Relaxed structures from a DFT study of gaseous Rh(C5Me5)(cod); name: (1,5-cyclooctadiene)(pentamethylcyclopentadienyl)rhodium

They can include metastable forms and fragments. An ion may have rearranged or come apart. Learned potentials proposed many of the starting structures.

The neutral form of Rh(C5Me5)(cod) (18 C, 27 H and 1 Rh atoms, singlet), relaxed in ωB97X-D3(BJ):
46
pbc="F F F"
Rh -0.105 0.085 -0.01
C 1.9 -0.534 2.638
C 1.62 -0.781 1.185
C 0.882 -1.851 0.628
C 0.229 -2.981 1.369
C 0.892 -1.693 -0.814
C 0.276 -2.656 -1.787
C 1.712 -0.564 -1.146
C 2.101 -0.114 -2.524
C 2.1 0.042 0.092
C 2.995 1.236 0.253
H 2.89 -0.927 2.926
H 1.893 0.542 2.87
H 1.148 -1.016 3.279
H 0.89 -3.864 1.41
H -0.706 -3.293 0.882
H -0.014 -2.695 2.403
H -0.704 -3.011 -1.433
H 0.125 -2.188 -2.771
H 0.918 -3.541 -1.931
H 1.318 -0.355 -3.258
H 2.258 0.974 -2.558
H 3.035 -0.598 -2.859
H 2.706 1.839 1.127
H 4.044 0.927 0.397
H 2.957 1.888 -0.631
C -2.324 1.561 -1.513
C -1.25 2.608 -1.183
C -0.352 2.163 -0.042
C -0.816 1.652 1.201
C -2.299 1.539 1.552
C -2.852 0.146 1.213
C -2.112 -0.493 0.051
C -1.842 0.149 -1.189
H -2.587 1.622 -2.581
H -3.257 1.768 -0.967
H -1.704 3.596 -0.969
H -0.607 2.75 -2.066
H 0.63 2.652 -0.033
H -0.143 1.773 2.059
H -2.864 2.325 1.027
H -2.438 1.743 2.625
H -2.717 -0.513 2.086
H -3.942 0.182 1.02
H -2.176 -1.589 0.03
H -1.707 -0.507 -2.057

The cation of Rh(C5Me5)(cod) (18 C, 27 H and 1 Rh atoms, charge +1, doublet), relaxed in ωB97X-D3(BJ):
46
pbc="F F F"
Rh -0.041 0.132 -0.196
C 1.686 -0.451 2.613
C 1.513 -0.706 1.149
C 0.782 -1.786 0.57
C 0.068 -2.861 1.327
C 0.911 -1.693 -0.868
C 0.349 -2.668 -1.859
C 1.807 -0.607 -1.166
C 2.29 -0.206 -2.523
C 2.109 0.055 0.074
C 3.026 1.229 0.248
H 2.513 -1.067 3.003
H 1.936 0.599 2.818
H 0.781 -0.711 3.179
H 0.788 -3.634 1.641
H -0.696 -3.357 0.714
H -0.412 -2.468 2.235
H -0.628 -3.054 -1.538
H 0.224 -2.208 -2.849
H 1.025 -3.53 -1.974
H 1.566 -0.471 -3.305
H 2.484 0.874 -2.581
H 3.235 -0.726 -2.754
H 2.733 1.848 1.107
H 4.058 0.884 0.424
H 3.037 1.869 -0.646
C -2.466 1.605 -1.4
C -1.34 2.632 -1.171
C -0.401 2.294 -0.032
C -0.759 1.73 1.185
C -2.184 1.44 1.631
C -2.643 0.005 1.324
C -2.143 -0.538 0.004
C -2.028 0.165 -1.187
H -2.827 1.707 -2.434
H -3.331 1.822 -0.759
H -1.77 3.636 -1.006
H -0.733 2.713 -2.086
H 0.593 2.749 -0.098
H -0.006 1.759 1.978
H -2.862 2.175 1.177
H -2.248 1.607 2.716
H -2.279 -0.669 2.115
H -3.746 -0.062 1.355
H -2.103 -1.629 -0.062
H -1.865 -0.431 -2.092
